Relaxed surfaces of Nd7S3SeTeB8C8 (Aea2)

Miller indices refer to the conventional cell with roughly a = 5.4 Å, b = 5.4 Å, c = 57.5 Å. A slab's termination, or an adsorbate's site, needn't be the most stable one. Unless it was free, the lattice is the bulk crystal's, which may come from another functional.

A (001) slab (16 B, 16 C, 14 Nd, 6 S, 2 Se and 2 Te atoms), relaxed in r2SCAN+rVV10 with the first 32 atoms held:
56
Lattice="5.4119 0 0 0 5.412 0 0 0 41.7986" pbc="T T F"
Nd 2.706 0 13.187
Nd 0 2.706 13.187
B 0.743 0.744 15.107
C 4.542 0.87 15.114
C 1.836 1.836 15.114
B 3.449 1.962 15.107
B 1.962 3.449 15.107
C 3.576 3.576 15.114
C 0.87 4.542 15.114
B 4.668 4.668 15.107
Nd 2.706 0 17.13
Nd 0 2.706 17.13
S 0 0 18.218
S 2.706 2.706 18.218
Nd 0 0 21.065
S 2.706 0 21.07
S 0 2.706 21.07
Nd 2.706 2.706 21.065
S 0 0 23.909
S 2.706 2.706 23.909
Nd 2.706 0 24.996
Nd 0 2.706 24.996
B 0.744 0.744 27.019
C 4.542 0.87 27.012
C 1.836 1.836 27.012
B 3.45 1.962 27.019
B 1.962 3.45 27.019
C 3.576 3.576 27.012
C 0.87 4.542 27.012
B 4.668 4.668 27.019
Nd 2.706 0 28.954
Nd 0 2.706 28.954
Te 0 0 7.717
Te 2.706 2.706 7.717
Nd 2.706 0 9.262
Nd 0 2.706 9.262
B 0.744 0.744 11.333
C 4.541 0.871 11.341
C 1.835 1.835 11.341
B 3.45 1.962 11.333
B 1.962 3.45 11.333
C 3.577 3.577 11.341
C 0.871 4.541 11.341
B 4.668 4.668 11.333
B 0.744 0.744 30.802
C 4.541 0.871 30.791
C 1.835 1.835 30.791
B 3.45 1.962 30.802
B 1.962 3.45 30.802
C 3.577 3.577 30.791
C 0.871 4.541 30.791
B 4.668 4.668 30.802
Nd 2.706 0 32.917
Nd 0 2.706 32.917
Se 0 0 34.099
Se 2.706 2.706 34.099

A (106) slab (48 B, 48 C, 42 Nd, 18 S, 6 Se and 6 Te atoms), relaxed in r2SCAN+rVV10 with the first 63 atoms held:
168
Lattice="5.4119 0 0 2.7059 33.0459 0 0 0 29.5818" pbc="T T F"
Nd 2.706 2.095 12.048
C 0.87 4.279 12.281
B 4.668 4.223 12.394
S 2.706 30.393 12.476
Nd 5.412 30.388 12.474
B 3.449 23.504 12.551
C 7.248 23.448 12.665
Nd 5.412 25.632 12.898
Te 2.706 14.811 13.008
B 4.668 18.884 13.052
B 1.961 8.112 13.191
C 6.283 18.828 13.166
C 3.577 8.035 13.292
Nd 2.706 20.868 13.317
S 2.706 26.579 13.432
C 4.542 22.973 13.506
Nd 5.412 10.328 13.586
B 6.155 22.905 13.613
B 0.744 3.492 13.69
C 4.542 3.424 13.797
Nd 5.412 16.132 13.752
S 5.412 32.866 13.871
Nd 2.706 5.543 13.993
C 3.577 18.354 14.006
C 0.871 7.562 14.132
Se 2.706 11.301 14.134
B 1.962 18.286 14.114
B 4.667 7.515 14.25
Nd 5.412 0.766 14.405
C 1.836 2.95 14.638
B 3.45 2.894 14.751
Nd 2.706 29.058 14.831
S 5.412 29.063 14.833
B 4.668 22.174 14.908
C 6.282 22.119 15.021
Nd 2.706 24.302 15.254
Te 5.412 13.482 15.364
B 3.45 17.555 15.409
B 0.745 6.783 15.547
C 1.835 17.499 15.523
C 4.541 6.706 15.649
Nd 5.412 19.538 15.674
S 5.412 25.25 15.789
Nd 2.706 8.999 15.942
C 3.576 21.644 15.863
B 1.962 2.163 16.047
B 1.962 21.575 15.969
Nd 2.706 14.802 16.109
C 3.576 2.095 16.154
S 2.706 31.536 16.228
Nd 5.412 4.214 16.35
C 4.541 17.025 16.363
C 1.835 6.232 16.489
Se 5.412 9.972 16.491
B 6.155 16.956 16.47
B 3.451 6.185 16.607
Nd 5.412 32.482 16.762
C 0.87 1.62 16.995
B 4.668 1.564 17.108
S 2.706 27.734 17.19
Nd 5.412 27.729 17.187
B 3.449 20.845 17.265
C 1.836 20.789 17.378
S 0.03 0.249 7.478
Nd 2.737 0.284 7.813
Te 2.706 17.802 7.939
B 3.253 25.994 8.151
C 7.259 26.063 8.167
Nd 5.586 28.234 8.459
B 4.786 21.473 8.645
C 6.2 21.509 8.63
S 2.844 29.142 8.608
Nd 2.535 23.505 8.718
B 2.18 10.625 8.802
C 3.592 10.615 8.792
Nd 5.193 12.844 8.914
Nd 5.416 18.904 8.9
C 4.511 25.732 8.862
Se 2.506 13.814 9.044
B 6.086 25.553 8.967
S 2.706 2.512 9.216
C 4.641 5.969 9.247
B 0.636 5.96 9.256
Nd 2.853 8.13 9.387
C 0.922 10.234 9.435
B 1.971 20.963 9.435
C 3.552 21.134 9.361
B 4.763 10.105 9.567
S 5.458 31.334 9.69
Nd 5.394 3.442 9.763
Nd 2.746 31.699 9.882
C 1.874 5.652 9.977
B 3.45 5.526 10.07
B 4.624 24.852 10.226
C 6.215 24.765 10.351
Te 5.397 16.178 10.5
Nd 2.738 26.964 10.612
B 3.449 20.247 10.727
B 0.802 9.419 10.845
C 1.854 20.148 10.826
C 4.63 9.31 10.966
Nd 5.417 22.19 11.055
C 3.521 24.277 11.124
Nd 2.637 11.707 11.244
Nd 2.705 17.461 11.231
S 5.451 27.913 11.16
B 7.337 24.21 11.258
B 1.975 4.852 11.377
S 5.418 1.058 11.493
C 3.564 4.761 11.482
C 4.556 19.664 11.626
Nd 5.414 6.849 11.671
Se 5.341 12.677 11.733
B 6.162 19.593 11.743
C 1.899 8.874 11.761
B 3.503 8.828 11.904
Nd 5.411 22.978 17.652
B 4.622 16.241 17.761
B 1.953 5.464 17.901
Te 2.756 12.094 17.908
C 6.222 16.181 17.899
C 3.56 5.389 18.021
Nd 2.708 18.243 17.99
C 4.555 20.301 18.169
S 2.706 24.026 18.154
B 6.143 20.216 18.28
B 0.785 0.854 18.4
Nd 5.405 7.67 18.395
C 4.6 0.785 18.531
Nd 5.463 13.41 18.5
S 5.377 30.234 18.466
Nd 2.7 2.877 18.618
C 3.496 15.751 18.695
C 0.85 4.91 18.816
B 1.911 15.653 18.824
B 4.669 4.823 18.926
Se 2.706 8.621 18.936
Nd 2.675 31.148 19.042
C 1.909 0.309 19.316
B 3.499 0.222 19.441
B 4.674 19.549 19.584
Nd 2.645 26.476 19.628
C 6.252 19.405 19.674
Nd 2.737 21.655 19.905
S 5.339 26.929 19.987
B 3.371 14.993 20.102
B 0.731 4.12 20.218
C 1.797 14.848 20.242
C 4.565 3.936 20.29
Nd 5.264 16.983 20.286
B 2.079 19.118 20.396
C 3.487 19.094 20.411
S 5.436 22.71 20.398
Nd 2.679 6.253 20.657
B 4.745 32.545 20.698
C 6.315 32.386 20.802
Nd 0.175 1.562 20.936
Te 5.599 10.987 20.856
C 4.541 14.51 20.905
B 5.953 14.5 20.905
C 1.914 3.601 21.034
B 3.325 3.652 21.017
Nd 2.931 12.39 20.98
S 2.574 28.939 21.035
Nd 5.264 29.721 21.127
Se 5.395 7.153 21.333
C 3.562 32.034 21.469
B 7.572 32.104 21.495

A (120) slab (80 B, 80 C, 70 Nd, 30 S, 10 Se and 10 Te atoms), relaxed in r2SCAN+rVV10 with the first 92 atoms held:
280
Lattice="12.1015 0 0 6.0508 28.7824 0 0 0 27.4103" pbc="T T F"
C 6.008 5.949 11.779
C 6.009 9.717 11.78
C 12.06 19.055 11.78
C 12.058 22.833 11.78
B 7.473 5.955 12.268
B 7.472 9.734 12.268
B 13.524 19.048 12.268
B 13.524 22.826 12.268
B 4.508 5.955 12.388
B 4.508 9.734 12.39
B 10.559 19.048 12.388
B 10.559 22.826 12.388
S 2.42 0.007 12.601
Nd 8.471 0.001 12.601
S 8.471 2.846 12.601
Nd 2.42 3.932 12.601
Nd 2.42 7.891 12.601
Nd 14.522 11.858 12.601
Se 8.471 12.975 12.601
Te 14.522 15.479 12.601
Nd 8.471 16.995 12.601
Nd 8.471 20.906 12.601
Nd 8.471 24.849 12.601
S 14.522 25.937 12.601
B 12.434 5.955 12.813
B 12.434 9.734 12.812
B 6.383 19.048 12.813
B 6.383 22.826 12.813
B 9.469 5.955 12.933
B 9.47 9.734 12.934
B 15.519 19.048 12.933
B 15.519 22.826 12.933
C 10.934 5.949 13.422
C 10.933 9.717 13.421
C 4.882 19.055 13.421
C 4.884 22.833 13.422
Nd 0 0.001 13.811
S 6.051 0.007 13.811
S 12.101 2.846 13.811
Nd 6.051 3.932 13.811
C 8.082 5.949 13.768
Nd 6.051 7.891 13.811
C 8.082 9.717 13.769
Nd 6.051 11.858 13.811
Se 12.101 12.975 13.811
Te 6.051 15.479 13.811
Nd 12.101 16.995 13.811
C 14.132 19.055 13.769
Nd 12.101 20.906 13.811
C 14.133 22.833 13.768
Nd 12.101 24.849 13.811
S 6.051 25.937 13.811
C 4.019 5.949 13.854
C 4.02 9.717 13.853
C 10.071 19.055 13.852
C 10.07 22.833 13.854
C 13.269 5.949 14.2
C 13.27 9.717 14.2
C 7.219 19.055 14.2
C 7.218 22.833 14.2
B 2.632 5.955 14.688
B 2.631 9.734 14.688
B 8.683 19.048 14.688
B 8.684 22.826 14.688
B 11.769 5.955 14.809
B 11.768 9.734 14.81
B 5.718 19.048 14.808
B 5.718 22.826 14.808
Nd 3.63 0.001 15.021
S 9.681 0.007 15.021
S 3.63 2.846 15.021
Nd 9.681 3.932 15.021
Nd 9.681 7.891 15.021
Nd 9.681 11.858 15.021
Se 3.63 12.975 15.021
Te 9.681 15.479 15.021
Nd 3.63 16.995 15.021
Nd 15.732 20.906 15.021
Nd 15.732 24.849 15.021
S 9.681 25.937 15.021
B 7.594 5.955 15.233
B 7.594 9.734 15.232
B 13.644 19.048 15.233
B 13.644 22.826 15.234
B 4.628 5.955 15.353
B 4.629 9.734 15.354
B 10.679 19.048 15.353
B 10.679 22.826 15.353
C 6.094 5.949 15.842
C 6.093 9.717 15.842
C 12.143 19.055 15.842
C 12.144 22.833 15.842
Se 6.258 11.797 7.331
Te 11.871 15.331 7.294
S 6.075 27.907 7.507
S 5.699 2.631 7.75
S 12.131 25.916 7.687
Nd 11.959 28.637 7.682
Nd 6.325 17.4 7.816
Nd 12.269 12.076 7.942
Nd 11.984 4.258 7.969
Nd 6.086 21.177 8.025
Nd 5.877 25.048 8.032
Nd 12.108 7.874 8.071
B 9.987 6.061 8.179
Te 3.697 15.951 8.204
B 16.054 22.939 8.177
B 6.852 10.08 8.324
B 15.837 18.277 8.446
B 7.05 5.887 8.466
B 13.048 18.962 8.461
B 13.113 22.859 8.458
C 8.476 5.918 8.624
B 9.651 10.652 8.573
Se 9.669 12.69 8.597
C 14.476 18.943 8.642
C 14.544 22.846 8.621
C 8.329 9.889 8.719
S 9.679 28.132 8.816
Nd 15.929 28.743 8.813
S 9.818 2.767 8.917
Nd 9.894 17.171 8.873
C 11.693 19.039 8.946
Nd 3.714 4.071 9.024
C 5.679 5.91 8.957
C 1.582 6.023 8.97
Nd 3.645 7.854 8.999
C 5.55 9.585 8.985
C 13.676 9.819 8.963
Nd 3.782 11.536 8.995
C 7.689 19.096 8.955
Nd 9.704 21.012 9.014
C 7.671 22.808 8.984
C 11.745 22.863 8.955
Nd 9.838 24.952 9.044
S 15.72 26.01 9.174
C 10.81 9.898 9.361
C 4.818 18.969 9.396
C 10.847 5.96 9.524
C 4.815 22.883 9.511
B 12.338 5.982 9.939
B 12.303 9.876 9.854
Te 7.342 15.474 9.853
B 6.306 19.077 9.873
B 6.312 22.89 9.927
S 7.306 0.1 9.995
Nd 7.277 3.686 10.004
B 9.334 5.912 10.009
B 9.3 9.677 9.99
Nd 13.339 16.81 10.004
B 15.404 19.085 9.989
B 15.41 22.834 10
Nd 7.302 28.718 9.954
S 1.292 2.814 10.071
Nd 7.262 7.906 10.142
Se 13.467 13.167 10.116
Nd 13.323 24.933 10.123
Nd 7.277 11.884 10.219
Nd 13.337 20.906 10.217
S 7.294 25.914 10.284
B 5.197 5.95 10.417
B 5.153 9.653 10.444
B 11.23 19.062 10.422
B 11.246 22.843 10.406
B 2.196 6.003 10.495
B 2.17 9.742 10.487
B 8.263 19.084 10.478
B 8.264 22.842 10.492
C 3.67 5.971 10.988
C 3.636 9.687 11.009
C 9.721 19.078 10.988
C 9.733 22.842 10.99
Nd 4.845 0.008 11.312
S 10.923 0.121 11.298
C 12.903 9.769 11.348
Se 4.825 13.001 11.254
Te 10.862 15.469 11.277
Nd 4.842 17.014 11.318
S 4.822 2.855 11.381
Nd 10.905 3.884 11.392
C 8.844 5.949 11.449
C 12.957 5.948 11.386
Nd 10.877 7.89 11.405
Nd 10.894 11.896 11.41
C 6.889 19.064 11.352
Nd 4.839 20.908 11.381
C 14.9 22.842 11.446
C 6.912 22.85 11.386
S 10.911 25.939 11.436
C 8.862 9.737 11.464
C 14.92 19.022 11.454
Nd 16.936 24.829 11.468
C 3.245 5.924 16.178
C 11.276 5.955 16.249
C 3.249 9.718 16.152
C 11.297 9.74 16.246
C 9.301 19.035 16.164
C 5.227 22.835 16.248
C 9.292 22.847 16.173
S 13.313 25.885 16.196
Nd 13.274 7.922 16.288
C 5.246 19.053 16.253
Nd 7.226 20.881 16.292
Nd 7.229 24.908 16.31
S 1.174 0.103 16.366
S 7.244 2.813 16.373
Nd 1.162 3.756 16.41
Nd 13.231 12.006 16.424
Se 7.294 12.994 16.358
Te 13.371 15.545 16.436
Nd 7.203 16.84 16.47
Nd 13.313 28.7 16.456
C 8.421 5.99 16.58
C 8.433 9.729 16.585
C 14.48 19.075 16.595
C 14.472 22.833 16.578
B 9.884 6.017 17.045
B 9.906 9.74 17.046
B 15.951 19.102 17.061
B 15.932 22.867 17.053
B 6.936 6.017 17.206
B 6.945 9.766 17.216
B 12.99 19.065 17.223
B 12.994 22.869 17.2
S 16.971 25.988 17.264
S 10.774 2.742 17.444
Nd 4.8 3.936 17.381
Nd 10.789 25.141 17.446
Nd 4.845 7.929 17.459
Nd 4.777 12.034 17.454
Se 10.805 13.191 17.535
Nd 10.831 16.842 17.522
Nd 10.9 20.926 17.456
B 2.719 5.964 17.598
B 2.73 9.721 17.594
B 8.782 19.095 17.614
B 8.77 22.84 17.594
S 10.904 28.243 17.588
Nd 16.757 28.714 17.555
B 11.762 5.95 17.814
B 11.838 9.836 17.831
Te 4.805 15.403 17.803
B 5.782 19.004 17.845
B 5.707 22.872 17.826
C 13.247 5.909 18.22
C 13.335 9.925 18.19
C 7.277 18.909 18.213
C 7.203 22.85 18.217
C 10.345 5.957 18.54
C 10.393 9.775 18.52
C 4.341 19.112 18.538
C 16.394 22.97 18.537
Nd 14.774 24.87 18.526
S 2.65 2.663 18.601
Nd 8.712 4.257 18.595
C 6.371 5.843 18.631
Nd 8.739 11.609 18.597
C 12.42 23.11 18.604
Nd 8.756 7.958 18.671
C 6.452 9.89 18.672
Nd 14.765 17.377 18.724
C 12.479 18.957 18.675
Nd 14.847 21.02 18.674
S 8.388 26.01 18.656
Nd 8.595 28.705 18.693
C 3.652 9.952 18.916
S 14.532 27.946 18.887
C 3.621 5.931 19.026
C 9.687 18.928 18.953
C 9.674 22.932 19.016
B 5.08 9.962 19.098
B 2.266 10.662 19.066
Se 14.464 12.675 19.1
B 8.302 18.251 19.15
B 11.119 18.918 19.131
B 11.114 23.037 19.131
B 2.188 5.899 19.218
B 5.066 5.885 19.174
B 8.241 22.933 19.216
Te 8.462 16.009 19.395

A (102) slab (32 B, 32 C, 28 Nd, 12 S, 4 Se and 4 Te atoms), relaxed in r2SCAN+rVV10 with the first 46 atoms held:
112
Lattice="5.4119 0 0 2.7059 29.2867 0 0 0 26.0206" pbc="T T F"
B 0.744 3.215 11.047
Nd 2.706 22.421 11.148
C 4.542 3.185 11.17
S 5.412 23.49 11.349
Nd 2.706 9.154 11.407
B 4.668 20.295 11.505
Se 5.412 10.251 11.613
C 6.282 20.279 11.63
B 0.745 6.929 11.746
C 4.541 6.888 11.867
C 3.577 16.388 11.881
S 2.706 26.293 11.876
Nd 5.412 26.288 11.875
B 1.962 16.358 12.005
C 1.836 3.007 12.119
Te 2.706 12.712 12.076
B 3.45 2.99 12.244
Nd 5.412 14.202 12.356
S 5.412 29.083 12.401
Nd 5.412 0.864 12.601
C 3.576 20.1 12.58
B 1.962 20.07 12.703
C 1.835 6.71 12.815
B 3.451 6.704 12.942
Nd 5.412 18.046 13.079
Nd 5.412 4.754 13.333
B 3.45 16.083 13.466
C 1.835 16.066 13.593
B 1.962 2.715 13.706
C 3.576 2.685 13.829
Nd 5.412 21.921 13.807
S 2.706 22.99 14.008
Nd 5.412 8.654 14.066
B 3.449 19.795 14.164
Se 2.706 9.751 14.273
C 1.836 19.779 14.29
B 1.961 6.429 14.406
C 3.577 6.388 14.526
C 4.541 15.888 14.54
Nd 2.706 25.788 14.534
S 5.412 25.793 14.535
Te 5.412 12.212 14.735
B 6.155 15.857 14.664
C 0.87 2.507 14.779
B 4.668 2.49 14.904
Nd 2.706 13.702 15.015
Nd 5.592 19.145 7.97
Nd 5.19 5.697 8.196
C 1.936 17.071 8.458
B 3.343 17.077 8.474
S 2.755 23.95 8.629
B 2.074 3.679 8.687
C 3.484 3.656 8.666
Se 2.596 10.561 8.67
Nd 5.476 22.93 8.66
Nd 5.308 9.676 8.869
B 3.387 20.751 8.873
C 7.274 20.809 8.99
S 5.434 26.557 8.97
Te 5.376 13.309 9.057
B 2.083 7.362 9.211
C 3.576 7.37 9.23
Nd 2.725 26.753 9.192
C 4.59 17.041 9.25
B 6.161 16.884 9.38
C 0.835 3.604 9.479
B 4.668 3.496 9.607
Nd 2.672 14.691 9.587
S 0.024 0.245 9.729
C 4.531 20.604 9.924
Nd 2.759 1.395 9.952
C 0.885 7.195 10.13
B 6.182 20.577 10.073
B 4.675 7.185 10.308
Nd 2.708 18.62 10.484
Nd 2.716 5.232 10.74
B 4.675 16.618 10.83
C 6.27 16.565 10.96
S 2.791 28.562 14.974
Nd 2.79 0.298 15.177
C 4.558 19.613 15.196
B 6.146 19.572 15.347
C 0.853 6.215 15.424
B 4.671 6.227 15.591
Nd 2.716 17.606 15.798
Nd 2.689 4.331 16.07
B 4.686 15.557 16.12
B 0.73 2.169 16.33
C 6.265 15.457 16.253
Nd 2.669 21.443 16.439
C 4.558 2.029 16.472
S 5.406 22.638 16.656
Nd 2.712 8.344 16.84
B 4.678 19.388 16.839
C 6.225 19.34 16.925
Se 5.399 9.387 16.959
B 2.102 15.318 17.002
C 3.51 15.294 17.005
B 0.734 6.054 17.091
C 1.89 1.849 17.224
B 3.296 1.936 17.2
C 4.605 5.969 17.166
Nd 5.472 25.348 17.234
S 2.784 25.794 17.453
Nd 5.236 13.177 17.632
C 3.422 19.339 17.625
B 2.033 19.266 17.707
Nd 2.932 28.989 17.668
S 5.602 28.134 17.79
C 1.99 6.044 17.879
B 3.377 5.993 17.943
Te 2.566 11.823 17.993

A (017) slab (48 B, 48 C, 42 Nd, 18 S, 6 Se and 6 Te atoms), relaxed in r2SCAN+rVV10 with the first 56 atoms held:
168
Lattice="5.412 0 0 0 34.4559 0 0 0 28.4387" pbc="T T F"
B 3.451 29.709 12.281
S 2.706 3.573 12.393
C 1.835 29.793 12.377
B 4.668 34.353 12.463
Te 2.706 23.013 12.556
C 0.87 34.428 12.565
B 3.449 14.31 12.695
C 1.836 14.373 12.805
Nd 0 27.525 12.826
B 4.668 18.953 12.879
Nd 2.706 32.327 12.906
Nd 0 2.666 12.99
C 0.871 19.017 12.99
Nd 0 7.437 13.089
S 2.706 7.432 13.092
Nd 0 12.211 13.187
C 4.541 30.323 13.182
Nd 2.706 16.992 13.28
B 0.745 30.378 13.297
C 3.576 0.503 13.372
Nd 0 21.747 13.39
Se 2.706 26.592 13.44
B 1.962 0.566 13.481
C 4.542 14.904 13.612
B 0.744 14.98 13.714
S 2.706 11.302 13.785
C 3.577 19.547 13.795
B 1.962 19.623 13.898
B 4.667 31.197 14.541
C 0.871 31.28 14.637
B 3.45 1.384 14.723
S 0 5.06 14.653
C 1.836 1.459 14.825
Te 0 24.501 14.817
B 4.668 15.798 14.956
C 0.87 15.861 15.065
B 3.45 20.44 15.14
Nd 2.706 29.013 15.087
Nd 0 33.815 15.166
Nd 2.706 4.153 15.25
Nd 2.706 8.924 15.35
C 1.835 20.504 15.25
S 0 8.92 15.353
Nd 2.706 13.698 15.447
C 3.577 31.81 15.443
Nd 0 18.48 15.54
C 4.542 1.99 15.632
B 1.961 31.865 15.557
B 0.744 2.054 15.741
Nd 2.706 23.235 15.65
Se 0 28.08 15.701
C 3.576 16.392 15.872
S 0 12.79 16.045
B 1.962 16.468 15.974
C 4.541 21.034 16.055
B 0.744 21.11 16.158
Te 2.737 19.686 7.702
S 2.733 0.683 7.963
S 2.742 4.626 8.125
C 1.82 26.904 8.071
B 3.234 26.892 8.081
C 0.787 31.558 8.216
B 4.791 31.567 8.224
Nd 0.229 24.693 8.334
Nd 0.037 4.251 8.5
C 1.851 11.461 8.491
B 3.257 11.527 8.474
Se 2.921 23.736 8.529
Nd 2.558 29.428 8.485
Nd 0.043 34.109 8.525
C 0.796 16.033 8.647
B 4.793 16.073 8.659
Nd 0.035 18.652 8.733
C 4.491 27.331 8.682
B 0.65 27.468 8.807
Nd 0.178 9.325 8.932
Nd 2.54 14.05 8.87
C 3.552 31.914 8.921
B 1.977 32.063 9.006
S 2.842 8.433 9.217
C 4.515 11.838 9.165
B 0.679 12.023 9.258
C 3.558 16.456 9.351
B 1.978 16.631 9.415
B 4.61 28.245 10.032
Te 0.052 21.479 10.144
C 0.781 28.362 10.146
S 0.015 2.149 10.162
B 3.452 32.834 10.249
S 0.045 6.21 10.423
C 1.862 32.927 10.363
B 4.628 12.809 10.467
Nd 2.746 5.938 10.611
C 0.807 12.903 10.586
Nd 2.782 25.984 10.589
Nd 2.718 1.169 10.687
B 3.456 17.436 10.65
C 1.861 17.543 10.745
Nd 0.003 30.872 10.689
C 3.513 28.847 10.91
Nd 2.738 10.736 10.996
Nd 2.752 20.252 10.963
B 1.909 28.904 11.048
Nd 0.009 15.522 11.112
Se 0.078 25.054 11.139
C 4.561 33.498 11.087
B 0.758 33.552 11.222
C 3.524 13.443 11.325
B 1.927 13.519 11.453
C 4.562 18.081 11.507
S 0.042 9.815 11.608
B 0.756 18.162 11.62
S 2.748 6.542 16.835
B 3.461 32.665 16.802
C 1.854 32.749 16.917
B 4.631 2.841 16.985
C 0.815 2.918 17.113
B 3.464 17.259 17.218
Nd 2.712 0.838 17.335
Te 2.758 26.061 17.255
Nd 0.033 5.621 17.445
C 1.856 17.314 17.353
B 4.624 21.914 17.394
Nd 0.03 30.501 17.445
C 0.812 21.982 17.528
Nd 0.013 15.19 17.747
C 4.565 33.278 17.676
Nd 0.042 10.421 17.828
Nd 2.714 19.926 17.756
B 0.746 33.375 17.78
C 3.509 3.45 17.857
Nd 0.054 24.788 17.936
B 1.919 3.547 17.975
S 2.753 10.128 18.029
C 4.568 17.89 18.074
Se 2.745 29.592 18.051
B 0.746 17.984 18.186
S 2.722 14.201 18.276
C 3.498 22.466 18.293
B 1.913 22.572 18.414
B 4.683 34.16 19.02
C 0.85 34.351 19.079
B 3.381 4.327 19.186
S 0.135 7.921 19.227
C 1.805 4.513 19.278
B 4.685 18.75 19.429
Nd 2.882 7.034 19.509
C 0.852 18.901 19.511
Nd 5.24 2.294 19.564
B 3.373 23.321 19.643
Nd 2.747 32.065 19.607
B 2.089 0.227 19.785
C 3.501 0.281 19.799
C 1.799 23.475 19.773
Nd 2.747 12.103 19.939
Nd 2.754 16.699 19.908
B 0.546 4.82 19.969
C 4.553 4.891 19.951
Nd 5.265 21.35 19.963
Te 0.195 27.371 20.12
B 2.089 19.237 20.219
C 3.498 19.259 20.229
S 0.04 11.727 20.318
Nd 2.936 25.981 20.338
Se 0.027 31.22 20.345
B 0.544 23.87 20.41
C 4.543 23.86 20.41
S 0.026 15.677 20.471
